Relaxed structures from a DFT study of these cases:
- HfCl4 adsorbed on a full inhibitor layer of butyltrihydroxysilane (bound by Si(nBu)(OH)3 + NH2* → SiC4H11O3* + NH3; 3.4 per nm²) on amorphous Si3N4 with 4.3 NH2 and 4.3 NH per nm²
- the reaction [C4H10O3Si]H* + HfCl4 → [C4H10O3Si]HfCl3* + HCl at a full inhibitor layer of butyltrihydroxysilane (bound by Si(nBu)(OH)3 + NH2* → SiC4H11O3* + NH3; 3.4 per nm²) on amorphous Si3N4 with 4.3 NH2 and 4.3 NH per nm²
- the reaction N-H* + HfCl4 → N-HfCl3* + HCl at a full inhibitor layer of butyltrihydroxysilane (bound by Si(nBu)(OH)3 + NH2* → SiC4H11O3* + NH3; 3.4 per nm²) on amorphous Si3N4 with 4.3 NH2 and 4.3 NH per nm²
- HfCl4 adsorbed on a full inhibitor layer of butyltrihydroxysilane (bound by Si(nBu)(OH)3 + NH2* → SiC4H11O3* + NH3; 3.4 per nm²), less one molecule per cell, on amorphous Si3N4 with 4.3 NH2 and 4.3 NH per nm²
- the reaction N-H* + HfCl4 → N-HfCl3* + HCl at a full inhibitor layer of butyltrihydroxysilane (bound by Si(nBu)(OH)3 + NH2* → SiC4H11O3* + NH3; 3.4 per nm²), less one molecule per cell, on amorphous Si3N4 with 4.3 NH2 and 4.3 NH per nm²
- the reaction [C4H10O3Si]H* + HfCl4 → [C4H10O3Si]HfCl3* + HCl at a full inhibitor layer of butyltrihydroxysilane (bound by Si(nBu)(OH)3 + NH2* → SiC4H11O3* + NH3; 3.4 per nm²), less one molecule per cell, on amorphous Si3N4 with 4.3 NH2 and 4.3 NH per nm²

They can include metastable forms and reference structures, such as a clean host or a free molecule. Learned potentials proposed many of the starting structures, and made any amorphous part.

A slab (C16Cl4H64HfN42O12Si35), relaxed in r2SCAN+rVV10 with the first 39 atoms held:
174
Lattice="10.7284 0 0 0.5929 10.8538 0 0 0 30" pbc="T T F"
H 2.188 4.547 6
H 5.754 2.33 6.18
H 10.494 4.261 6.169
H 3.997 7.335 6.398
H 6.981 8.052 6.417
H 3.483 2.948 6.589
H 6.258 10.457 6.727
H 5.228 4.859 6.786
Si 1.007 4.577 6.898
H 1.956 8.568 7.009
H 10.335 1.802 7.178
N 3.734 6.919 7.282
Si 5.192 1.868 7.478
N 3.711 2.662 7.536
N 8.811 6.255 7.483
H 2.967 10.382 7.474
N 5.474 0.144 7.553
H 8.732 0.884 7.606
H 11.187 8.916 7.608
N 0.959 6.191 7.706
Si 7.428 7.49 7.714
N 8.138 0.096 7.828
Si 4.791 5.75 7.882
Si 2.231 7.385 7.867
N 10.335 8.554 8.019
N 1.193 3.546 8.275
Si 10.277 6.88 8.401
N 3.258 10.443 8.433
Si 10.619 2.415 8.501
N 6.178 6.616 8.522
Si 6.697 0.455 8.707
N 6.376 2.136 8.839
Si 2.889 3.427 8.774
Si 9.291 9.658 8.783
Si 8.696 4.95 8.914
N 7.897 8.588 8.904
N 9.094 3.269 8.985
N 3.942 4.813 9.137
N 2.371 7.853 9.543
N 0.557 1.145 9.543
Si 2.274 0.802 9.607
Si 3.477 9.262 9.63
Si 7.492 3.034 9.842
N 9.795 5.951 9.796
N 7.269 4.742 9.885
N 3.101 2.262 9.988
N 4.975 8.64 10.015
Si 6.636 8.918 10.034
Si 6.412 6.196 10.217
N 7.102 10.533 10.334
N 9.648 10.561 10.29
Si 3.926 5.082 10.829
N 3.417 10.564 10.803
Si 10.542 0.267 10.868
Si 1.971 7.064 11.112
N 7.022 7.582 11.082
N 4.994 6.291 11.245
N 2.305 5.337 11.298
N 7.78 2.49 11.479
Si 10.02 5.755 11.468
Si 8.431 10.354 11.487
Si 3.668 2.461 11.612
N 4.681 3.792 11.624
Si 4.696 7.95 11.624
N 0.982 9.679 11.564
N 11.11 7.052 11.727
N 10.499 4.134 11.927
N 4.741 1.262 12.209
N 10.511 1.353 12.232
N 3.028 7.997 12.169
Si 4.365 10.71 12.244
Si 9.457 2.737 12.288
N 8.967 8.866 12.261
Si 1.456 4.277 12.426
Si 10.633 8.578 12.354
Si 6.444 1.751 12.531
N 2.237 2.725 12.549
N 8.697 6.044 12.532
Si 7.909 7.545 12.513
H 4.917 4.084 12.572
N 5.262 9.288 12.594
N 7.38 0.375 12.883
Si 2.112 9.385 12.851
Si 1.286 1.437 13.209
N 2.34 0.005 13.319
H 8.828 5.637 13.45
H 5.569 9.139 13.546
N 0.787 8.836 13.83
H 7.984 10.697 13.752
O 6.266 2.69 13.871
O 1.447 4.975 13.909
H 4.313 5.9 13.924
O 7.088 7.681 13.911
N 9.082 2.765 14.034
H 8.459 1.963 14.134
H 8.504 3.562 14.287
O 4.063 5.078 14.359
H 0.879 8.197 14.607
O 0.852 1.941 14.672
H 3.859 1.086 14.976
H 9.556 9.317 14.999
Si 2.577 5.091 15.103
O 8.627 9.475 15.221
O 4.199 1.865 15.435
Si 5.761 2.377 15.401
H 2.56 7.463 15.42
Si 7.549 8.252 15.391
H 5.853 9.932 15.627
Si 10.434 2.332 15.751
H 3.022 3.017 15.816
H 10.459 4.791 15.778
H 8.495 0.972 15.897
O 6.761 1.139 15.868
H 5.184 8.353 15.999
O 9.463 0.98 16.067
O 2.521 3.81 16.101
C 2.401 6.623 16.106
O 8.218 6.94 16.084
H 8.901 4.189 16.228
H 5.577 4.697 16.207
C 6.052 8.999 16.173
C 9.97 4.029 16.397
H 1.391 6.764 16.507
C 5.977 3.758 16.588
H 7.061 3.903 16.675
Cl 1.724 9.74 16.727
H 6.756 0.935 16.818
H 4.363 6.186 16.938
H 8.699 7.079 16.91
O 0.573 1.803 17.18
C 3.449 6.71 17.24
H 1.389 2.248 17.43
H 3.73 7.758 17.369
H 4.461 0.294 17.636
C 6.19 9.323 17.668
C 10.257 4.238 17.889
H 7.158 9.799 17.862
Hf 10.25 0.121 18.013
C 5.42 3.43 17.985
H 4.338 3.599 17.99
H 10.217 6.382 18.034
H 0.607 4.218 18.067
H 4.109 9.752 18.064
H 5.563 2.369 18.229
H 8.636 5.608 18.207
H 6.22 8.386 18.238
C 5.086 10.218 18.219
Cl 9.641 8.937 18.406
H 9.836 3.405 18.456
H 2.435 5.257 18.481
C 9.696 5.523 18.472
C 2.991 6.194 18.603
Cl 8.244 1.319 18.777
H 1.253 7.494 18.843
H 5.961 5.315 18.872
H 7.162 4.049 19.058
C 6.085 4.246 19.086
H 3.876 5.945 19.194
C 2.167 7.22 19.37
H 2.741 8.139 19.513
C 5.287 10.534 19.694
H 5.666 0.15 19.866
Cl 0.769 0.406 19.967
C 9.828 5.557 19.987
H 3.917 0.349 20.067
H 10.858 5.361 20.292
H 5.253 9.622 20.294
H 9.2 4.786 20.442
H 9.535 6.525 20.395
H 1.885 6.849 20.356
C 5.545 3.905 20.466
H 4.466 4.07 20.524
H 5.732 2.854 20.7
H 6.019 4.509 21.242

A slab (C16Cl4H64HfN42O12Si35), relaxed in r2SCAN+rVV10 with the first 39 atoms held:
174
Lattice="10.7284 0 0 0.5929 10.8538 0 0 0 30" pbc="T T F"
H 2.188 4.547 6
H 5.754 2.33 6.18
H 10.494 4.261 6.169
H 3.997 7.335 6.398
H 6.981 8.052 6.418
H 3.483 2.948 6.589
H 6.258 10.457 6.727
H 5.228 4.859 6.786
Si 1.007 4.577 6.898
H 1.956 8.568 7.009
H 10.335 1.802 7.178
N 3.734 6.919 7.282
Si 5.192 1.868 7.478
N 3.711 2.662 7.536
N 8.811 6.255 7.483
H 2.967 10.382 7.474
N 5.474 0.144 7.553
H 8.732 0.884 7.606
H 11.187 8.916 7.608
N 0.959 6.191 7.706
Si 7.428 7.49 7.714
N 8.138 0.096 7.828
Si 4.791 5.75 7.882
Si 2.231 7.385 7.867
N 10.335 8.554 8.019
N 1.193 3.546 8.275
Si 10.277 6.88 8.401
N 3.258 10.443 8.433
Si 10.619 2.415 8.501
N 6.178 6.616 8.522
Si 6.697 0.455 8.707
N 6.376 2.136 8.839
Si 2.889 3.427 8.774
Si 9.291 9.658 8.783
Si 8.696 4.95 8.914
N 7.897 8.588 8.904
N 9.094 3.269 8.985
N 3.942 4.813 9.137
N 2.371 7.853 9.543
Si 2.261 0.796 9.613
N 0.546 1.145 9.555
Si 3.482 9.256 9.629
Si 7.489 3.033 9.841
N 9.784 5.98 9.787
N 7.276 4.749 9.896
N 3.085 2.263 9.998
N 4.98 8.632 9.989
Si 6.628 8.936 10.018
Si 6.416 6.204 10.222
N 7.104 10.539 10.337
N 9.652 10.534 10.295
Si 3.932 5.071 10.83
N 3.402 10.551 10.807
Si 10.522 0.284 10.888
Si 1.999 7.057 11.102
N 5.006 6.268 11.234
N 6.94 7.645 11.162
N 2.319 5.332 11.307
Si 10.032 5.754 11.447
N 7.751 2.458 11.459
Si 8.439 10.324 11.489
Si 3.642 2.445 11.63
N 4.654 3.776 11.639
Si 4.798 7.942 11.631
N 0.972 9.699 11.605
N 0.409 7.048 11.726
N 10.509 4.107 11.76
N 3.076 7.992 12.148
N 4.719 1.249 12.225
N 10.452 1.37 12.252
Si 9.404 2.795 12.281
N 8.998 8.844 12.291
Si 4.341 10.703 12.26
Si 1.411 4.24 12.359
Si 10.662 8.558 12.372
Si 6.442 1.727 12.52
H 5.013 4.064 12.543
N 8.725 6.043 12.511
N 2.202 2.699 12.57
Si 7.94 7.527 12.555
N 5.196 9.284 12.675
Si 2.159 9.369 12.816
N 7.305 0.303 12.866
H 6.107 9.443 13.077
Si 1.231 1.416 13.223
H 8.56 5.319 13.212
N 2.315 0.001 13.318
O 6.26 2.667 13.838
O 1.258 4.876 13.847
H 8.068 10.756 13.783
N 9.01 3.329 13.86
H 3.235 6.821 13.878
N 0.884 8.757 13.855
O 7.13 7.697 13.95
H 8.387 2.784 14.438
H 9.829 3.594 14.395
H 1.044 7.972 14.475
H 3.904 1.444 14.686
O 0.774 1.785 14.732
O 3.318 6.309 14.701
H 11.056 9.911 14.974
Si 2.054 5.38 15.184
O 4.213 1.975 15.432
Si 5.799 2.487 15.41
Si 7.326 8.25 15.482
O 8.073 9.725 15.482
H 10.778 6.738 15.598
H 5.098 9.22 15.65
H 9.037 9.896 15.604
O 10.653 10.545 15.641
H 3.131 3.427 15.731
H 5.25 4.816 15.768
H 6.879 0.495 15.939
Si 0.264 0.973 16.073
O 2.611 4.163 16.095
H 6.93 4.494 16.133
O 6.781 1.44 16.158
C 0.807 6.267 16.236
O 8.266 7.122 16.199
H 5.117 7.571 16.213
C 5.914 4.102 16.271
C 5.678 8.511 16.257
H 9.4 2.756 16.555
H 2.423 0.904 16.659
H 1.974 8.031 16.743
O 1.614 0.402 16.808
H 10.977 5.485 16.768
H 8.708 7.334 17.026
C 9.993 2.072 17.173
C 1.355 7.278 17.246
H 10.374 8.563 17.307
H 9.25 1.45 17.684
H 0.888 3.414 17.698
C 5.791 9.021 17.699
H 6.259 10.012 17.702
C 5.577 4.037 17.767
H 3.762 9.718 17.839
H 4.607 3.547 17.914
H 4.771 6.012 17.866
H 2.024 6.767 17.951
C 10.979 7.99 18.022
C 10.807 2.87 18.197
H 6.484 5.924 18.234
H 6.32 3.419 18.283
H 9.444 4.533 18.298
H 6.46 8.369 18.276
C 5.524 5.42 18.4
C 4.452 9.102 18.423
H 10.327 7.238 18.487
H 4.007 8.103 18.465
H 1.468 9.666 18.647
H 0.569 2.177 18.89
C 9.958 3.856 18.994
C 0.78 8.94 19.084
H 9.165 3.311 19.52
H 0.852 5.212 19.472
H 10.698 9.506 19.553
Cl 7.507 0.541 19.729
C 4.588 9.664 19.83
H 5.015 10.67 19.814
C 5.195 5.39 19.885
H 1.307 8.398 19.874
C 10.788 4.66 19.986
H 4.229 4.909 20.061
H 5.148 6.397 20.307
H 3.626 9.721 20.343
H 5.95 4.832 20.444
H 5.241 9.029 20.439
H 10.181 5.381 20.538
H 0.541 4.003 20.714
Cl 8.17 7.71 20.652
Hf 8.28 9.877 21.452
Cl 10.28 10.204 22.539
Cl 6.604 10.23 22.986

A slab (C16Cl4H64HfN42O12Si35), relaxed in r2SCAN+rVV10 with the first 39 atoms held:
174
Lattice="10.7284 0 0 0.5929 10.8538 0 0 0 30" pbc="T T F"
H 2.188 4.547 6
H 5.754 2.33 6.18
H 10.494 4.261 6.169
H 3.997 7.335 6.398
H 6.981 8.052 6.417
H 3.483 2.948 6.589
H 6.258 10.457 6.727
H 5.228 4.859 6.786
Si 1.007 4.577 6.898
H 1.956 8.568 7.009
H 10.335 1.802 7.178
N 3.734 6.919 7.282
Si 5.192 1.868 7.478
N 3.711 2.662 7.536
N 8.811 6.255 7.483
H 2.967 10.382 7.474
N 5.474 0.144 7.553
H 8.732 0.884 7.606
H 11.187 8.916 7.608
N 0.959 6.191 7.706
Si 7.428 7.49 7.714
N 8.138 0.096 7.828
Si 4.791 5.75 7.882
Si 2.231 7.385 7.867
N 10.335 8.554 8.019
N 1.193 3.546 8.275
Si 10.277 6.88 8.401
N 3.258 10.443 8.433
Si 10.619 2.415 8.501
N 6.178 6.616 8.522
Si 6.697 0.455 8.707
N 6.376 2.136 8.839
Si 2.889 3.427 8.774
Si 9.291 9.658 8.783
Si 8.696 4.95 8.914
N 7.897 8.588 8.904
N 9.094 3.269 8.985
N 3.942 4.813 9.137
N 2.371 7.853 9.543
N 0.55 1.135 9.542
Si 2.27 0.8 9.608
Si 3.473 9.265 9.633
N 9.804 5.947 9.8
Si 7.484 3.037 9.852
N 7.268 4.744 9.885
N 3.099 2.261 9.981
N 4.972 8.645 10.009
Si 6.63 8.922 10.023
Si 6.414 6.202 10.216
N 7.106 10.53 10.332
N 9.646 10.541 10.3
Si 3.923 5.101 10.822
N 3.412 10.565 10.805
Si 10.543 0.248 10.873
Si 1.955 7.084 11.118
N 7.028 7.594 11.065
N 4.996 6.304 11.248
N 2.297 5.352 11.277
N 7.761 2.503 11.509
Si 10.012 5.766 11.478
Si 8.429 10.329 11.489
Si 3.678 2.469 11.593
N 4.677 3.811 11.626
Si 4.698 7.969 11.625
N 0.96 9.661 11.59
N 11.099 7.057 11.765
N 10.498 4.147 11.965
N 4.749 1.269 12.162
N 10.51 1.359 12.219
N 3.031 8.001 12.171
Si 9.456 2.739 12.282
N 8.946 8.861 12.33
Si 4.353 10.732 12.263
Si 1.472 4.288 12.409
Si 10.622 8.577 12.436
N 2.248 2.736 12.53
N 8.664 6.027 12.51
Si 7.882 7.532 12.512
Si 6.423 1.733 12.559
H 4.916 4.106 12.571
N 5.256 9.311 12.596
N 7.384 0.363 12.884
Si 2.112 9.391 12.863
Si 1.29 1.451 13.189
N 2.312 0.023 13.295
H 8.774 5.58 13.413
H 5.608 9.161 13.532
H 4.198 6.028 13.698
H 7.845 10.631 13.7
O 6.936 7.628 13.839
O 1.563 5.004 13.884
N 0.824 8.854 13.873
H 8.509 1.804 14.043
O 6.234 2.529 14.005
N 9.038 2.683 14.032
H 8.353 3.396 14.285
O 4.187 5.289 14.322
O 0.835 2.038 14.622
H 0.865 8.3 14.715
H 5.985 5.244 14.986
Si 2.699 5.07 15.06
O 4.281 1.299 15.189
H 10.255 4.81 15.288
O 6.884 5.443 15.3
Si 7.256 7.036 15.345
H 3.05 2.859 15.385
Si 5.761 1.936 15.47
O 8.875 7.064 15.512
Si 10.345 2.45 15.619
H 3.795 0.715 15.794
O 6.864 0.724 15.832
H 8.593 0.866 15.883
O 2.804 3.66 15.876
H 2.72 7.361 15.922
O 9.554 1.002 16.033
H 8.793 4.285 16.037
C 9.881 4.189 16.115
H 9.292 7.715 16.098
C 2.379 6.39 16.303
H 6.556 9.124 16.284
H 5.261 7.961 16.425
H 1.301 6.498 16.455
C 6.344 8.081 16.563
H 5.27 4.029 16.69
Cl 2.601 10.306 16.698
H 6.932 0.531 16.785
C 5.785 3.091 16.902
O 0.551 2.077 17.12
H 6.824 3.352 17.131
H 1.44 2.457 17.154
H 10.282 5.876 17.373
C 10.295 4.785 17.461
H 4.155 6.133 17.526
Cl 10.468 8.776 17.487
C 3.063 6.091 17.65
H 0.594 4.515 17.725
Hf 10.649 0.188 17.807
H 4.059 2.297 17.944
H 2.846 5.06 17.953
C 6.723 7.865 18.033
C 5.133 2.428 18.128
H 7.813 7.891 18.145
H 5.536 1.421 18.3
H 8.351 4.754 18.348
H 6.409 6.864 18.356
H 2.87 8.062 18.493
C 9.361 4.406 18.602
H 6.393 9.909 18.58
H 9.296 3.318 18.694
Cl 8.441 0.703 18.767
C 2.646 7.028 18.775
H 1.559 6.978 18.89
H 5.024 8.864 18.905
C 6.117 8.916 18.957
H 4.964 4.258 19.234
C 5.333 3.24 19.402
H 6.408 3.324 19.599
Cl 0.953 0.376 19.897
C 9.794 5.014 19.927
H 9.842 6.105 19.86
H 4.408 6.7 19.998
C 3.319 6.676 20.093
H 10.787 4.656 20.214
H 3.554 2.53 20.422
H 3.04 5.67 20.419
C 6.596 8.78 20.394
H 7.678 8.921 20.454
C 4.629 2.618 20.599
H 9.104 4.756 20.732
H 5.012 1.614 20.798
H 6.364 7.791 20.796
H 3.04 7.374 20.884
H 6.125 9.52 21.043
H 4.772 3.215 21.501

A slab (C16H64N42O12Si35), relaxed in r2SCAN+rVV10 with the first 39 atoms held:
169
Lattice="10.7284 0 0 0.5929 10.8538 0 0 0 27.5" pbc="T T F"
H 2.188 4.547 6
H 5.754 2.33 6.18
H 10.494 4.261 6.169
H 3.997 7.335 6.398
H 6.981 8.052 6.417
H 3.483 2.948 6.589
H 6.258 10.457 6.727
H 5.228 4.859 6.786
Si 1.007 4.577 6.898
H 1.956 8.568 7.009
H 10.335 1.802 7.178
N 3.734 6.919 7.282
Si 5.192 1.868 7.478
N 3.711 2.662 7.536
N 8.811 6.255 7.483
H 2.967 10.382 7.474
N 5.474 0.144 7.553
H 8.732 0.884 7.605
H 11.187 8.916 7.608
N 0.959 6.191 7.706
Si 7.428 7.49 7.714
N 8.138 0.096 7.828
Si 4.791 5.75 7.882
Si 2.231 7.385 7.867
N 10.335 8.554 8.019
N 1.193 3.546 8.275
Si 10.277 6.88 8.401
N 3.258 10.443 8.433
Si 10.619 2.415 8.501
N 6.178 6.616 8.522
Si 6.697 0.455 8.707
N 6.376 2.136 8.839
Si 2.889 3.427 8.774
Si 9.291 9.658 8.783
Si 8.696 4.95 8.914
N 7.897 8.588 8.904
N 9.094 3.269 8.985
N 3.942 4.813 9.137
N 2.371 7.853 9.543
Si 2.267 0.801 9.613
N 0.55 1.149 9.562
Si 3.478 9.258 9.623
Si 7.488 3.032 9.847
N 9.792 5.966 9.794
N 7.27 4.742 9.883
N 3.084 2.27 10.006
N 4.975 8.635 10.002
Si 6.634 8.921 10.024
Si 6.419 6.195 10.213
N 7.103 10.53 10.327
N 9.653 10.545 10.301
Si 3.922 5.08 10.828
N 3.415 10.553 10.799
Si 10.529 0.287 10.897
Si 1.972 7.058 11.108
N 7.017 7.593 11.083
N 5.002 6.282 11.235
N 2.299 5.334 11.287
N 7.75 2.495 11.483
Si 10.029 5.759 11.461
Si 8.427 10.344 11.484
Si 3.651 2.456 11.637
Si 4.723 7.941 11.612
N 0.981 9.698 11.599
N 4.644 3.801 11.668
N 0.386 7.066 11.741
N 10.505 4.136 11.871
N 4.745 1.259 12.191
N 3.046 7.978 12.166
Si 4.39 10.701 12.219
N 10.486 1.364 12.275
Si 9.427 2.774 12.344
N 8.967 8.869 12.31
Si 1.435 4.265 12.408
Si 10.638 8.586 12.385
N 8.702 6.042 12.516
Si 7.914 7.537 12.509
Si 6.457 1.756 12.555
N 2.216 2.708 12.594
H 4.898 4.112 12.604
N 5.276 9.282 12.58
Si 2.149 9.37 12.836
N 7.377 0.364 12.866
Si 1.274 1.402 13.238
N 2.971 10.833 13.312
H 8.766 5.551 13.399
H 5.703 9.161 13.489
H 7.885 10.682 13.719
H 3.972 6.236 13.808
O 1.465 4.979 13.878
O 7.033 7.66 13.881
N 0.832 8.837 13.867
O 6.192 2.561 13.976
N 9.084 2.984 14
H 8.46 3.712 14.322
H 8.847 2.117 14.466
O 4.017 5.518 14.455
H 0.923 8.101 14.558
H 3.713 0.847 14.714
O 0.893 1.686 14.779
H 10.611 10.17 14.946
H 6.494 5.146 15.13
Si 2.527 5.152 15.109
O 4.108 1.436 15.377
Si 5.689 1.897 15.405
O 7.339 5.523 15.407
Si 7.362 7.164 15.414
H 3.016 2.98 15.612
O 10.29 10.842 15.593
O 6.547 0.519 15.691
H 7.507 0.549 15.81
O 8.923 7.501 15.783
H 2.283 7.453 15.92
O 2.726 3.819 16.004
H 9.149 8.407 16.018
Si 0.208 0.969 16.08
H 0.81 6.517 16.154
C 1.904 6.475 16.249
H 5.132 7.673 16.24
H 6.192 9.071 16.3
H 5.306 4.039 16.499
C 6.143 7.996 16.522
H 2.252 0.32 16.711
H 9.512 2.846 16.717
O 1.341 0.018 16.791
C 5.813 3.111 16.786
H 6.864 3.376 16.953
C 10.31 2.285 17.218
H 0.416 2.993 17.298
C 2.269 6.284 17.725
H 3.361 6.294 17.846
H 4.112 2.419 17.92
H 7.846 1.436 17.981
C 6.372 7.774 18.021
H 8.853 0.007 18.085
C 5.18 2.594 18.086
H 1.944 5.292 18.056
H 6.22 6.716 18.267
H 7.417 7.993 18.275
H 2.001 8.34 18.311
H 5.614 1.625 18.362
H 0.565 7.353 18.461
C 8.617 0.95 18.59
C 9.855 1.841 18.614
C 1.649 7.349 18.622
H 4.418 8.436 18.63
H 5.641 9.69 18.65
C 5.464 8.635 18.892
H 4.899 4.526 18.971
H 10.671 1.313 19.12
H 9.641 2.728 19.222
C 5.348 3.565 19.248
H 6.417 3.758 19.404
H 7.175 0.022 19.927
C 8.055 0.668 19.975
C 1.951 7.115 20.096
H 3.028 7.101 20.279
H 3.642 2.891 20.401
H 1.55 6.154 20.427
C 5.686 8.397 20.379
H 7.761 1.595 20.474
C 4.716 3.049 20.532
H 8.797 0.173 20.608
H 5.497 7.352 20.639
H 1.517 7.893 20.727
H 6.717 8.622 20.662
H 5.156 2.093 20.828
H 5.027 9.017 20.99
H 4.851 3.748 21.359

A slab (C16H64N42O12Si35), relaxed in r2SCAN+rVV10 with the first 39 atoms held:
169
Lattice="10.7284 0 0 0.5929 10.8538 0 0 0 27.5" pbc="T T F"
H 2.188 4.547 6
H 5.754 2.33 6.18
H 10.494 4.261 6.169
H 3.997 7.335 6.398
H 6.981 8.052 6.417
H 3.483 2.948 6.589
H 6.258 10.457 6.727
H 5.228 4.859 6.786
Si 1.007 4.577 6.898
H 1.956 8.568 7.009
H 10.335 1.802 7.178
N 3.734 6.919 7.282
Si 5.192 1.868 7.478
N 3.711 2.662 7.536
N 8.811 6.255 7.483
H 2.967 10.382 7.474
N 5.474 0.144 7.553
H 8.732 0.884 7.605
H 11.187 8.916 7.608
N 0.959 6.191 7.706
Si 7.428 7.49 7.714
N 8.138 0.096 7.828
Si 4.791 5.75 7.882
Si 2.231 7.385 7.867
N 10.335 8.554 8.019
N 1.193 3.546 8.275
Si 10.277 6.88 8.401
N 3.258 10.443 8.433
Si 10.619 2.415 8.501
N 6.178 6.616 8.522
Si 6.697 0.455 8.707
N 6.376 2.136 8.839
Si 2.889 3.427 8.774
Si 9.291 9.658 8.783
Si 8.696 4.95 8.914
N 7.897 8.588 8.904
N 9.094 3.269 8.985
N 3.942 4.813 9.137
N 2.371 7.853 9.543
Si 2.263 0.797 9.615
N 0.546 1.144 9.551
Si 3.48 9.259 9.633
Si 7.492 3.031 9.842
N 9.782 5.977 9.787
N 7.276 4.749 9.896
N 3.079 2.267 10.002
N 4.98 8.638 9.983
Si 6.629 8.939 10.016
Si 6.415 6.202 10.222
N 7.106 10.54 10.334
N 9.65 10.538 10.292
Si 3.93 5.068 10.829
N 3.395 10.553 10.817
Si 10.522 0.286 10.882
Si 1.999 7.049 11.092
N 5.002 6.269 11.225
N 6.926 7.651 11.173
N 2.313 5.326 11.297
Si 10.027 5.752 11.447
N 7.756 2.455 11.459
Si 8.438 10.329 11.486
Si 3.642 2.444 11.635
N 4.647 3.779 11.648
Si 4.81 7.944 11.622
N 0.966 9.694 11.592
N 0.408 7.043 11.713
N 10.503 4.111 11.78
N 3.08 7.986 12.134
N 4.727 1.245 12.192
N 10.456 1.365 12.249
Si 9.404 2.786 12.29
N 8.996 8.844 12.28
Si 4.343 10.71 12.274
Si 1.411 4.243 12.363
Si 10.658 8.551 12.355
Si 6.433 1.728 12.513
N 8.72 6.049 12.514
N 2.197 2.697 12.578
H 4.997 4.072 12.555
Si 7.935 7.535 12.566
N 5.196 9.284 12.676
Si 2.156 9.354 12.791
N 7.299 0.303 12.864
H 6.12 9.46 13.041
Si 1.231 1.41 13.229
H 8.546 5.323 13.21
N 2.898 10.831 13.329
H 3.343 6.82 13.73
O 6.261 2.694 13.812
N 0.888 8.723 13.834
H 8.084 10.759 13.779
N 9.034 3.29 13.89
O 1.29 4.905 13.851
O 7.152 7.709 13.977
H 9.874 3.58 14.38
H 1.047 7.914 14.423
H 8.526 2.653 14.492
O 3.516 6.222 14.481
O 0.752 1.731 14.745
H 11.058 9.813 14.967
Si 2.265 5.354 15.091
H 5.101 9.183 15.267
Si 5.99 2.48 15.412
O 4.474 1.824 15.47
H 3.3 3.327 15.46
Si 7.307 8.313 15.502
O 8.147 9.728 15.454
H 3.043 10.753 15.525
H 5.589 4.873 15.748
H 9.107 9.837 15.652
O 10.729 10.451 15.674
H 7.153 0.55 15.894
O 2.885 4.089 15.891
H 0.379 6.768 15.879
Si 0.512 0.754 16.056
O 7.115 1.509 16.069
C 5.608 8.708 16.118
H 7.226 4.365 16.17
H 4.153 1.414 16.282
C 6.163 4.099 16.272
C 1.242 6.272 16.34
H 5.047 7.779 16.277
O 1.988 0.088 16.359
O 8.217 7.296 16.4
H 2.459 8.054 16.585
H 7.805 6.487 16.713
H 0.793 5.504 16.984
H 9.829 2.373 17.134
C 2.018 7.268 17.21
H 6.167 10.497 17.205
C 5.528 9.618 17.352
C 10.626 1.712 17.501
H 1.565 3.095 17.495
H 4.504 9.992 17.451
H 2.868 6.759 17.687
H 4.684 3.896 17.824
C 5.766 4.045 17.751
H 11.064 8.461 17.796
H 5.752 6.176 17.945
H 10.131 1.023 18.195
C 0.978 2.525 18.221
H 6.241 3.186 18.239
C 1.153 7.918 18.284
C 6.145 5.316 18.499
H 7.239 5.418 18.503
H 6.923 8.517 18.583
H 2.402 9.657 18.595
H 1.683 1.839 18.705
C 5.921 8.953 18.665
H 10.432 4.163 18.777
H 0.682 7.131 18.885
H 5.236 8.121 18.857
H 2.082 4.875 19.181
C 1.943 8.859 19.183
C 0.422 3.49 19.262
H 2.744 8.324 19.702
H 6.569 10.758 19.674
C 5.872 9.931 19.83
C 1.521 4.306 19.928
C 5.631 5.354 19.93
H 1.307 9.319 19.942
H 4.871 10.357 19.936
H 10.582 2.934 20.017
H 4.54 5.315 19.951
H 2.232 3.656 20.445
H 5.945 6.263 20.446
H 6.004 4.501 20.502
H 1.123 5.013 20.658
H 6.131 9.45 20.775
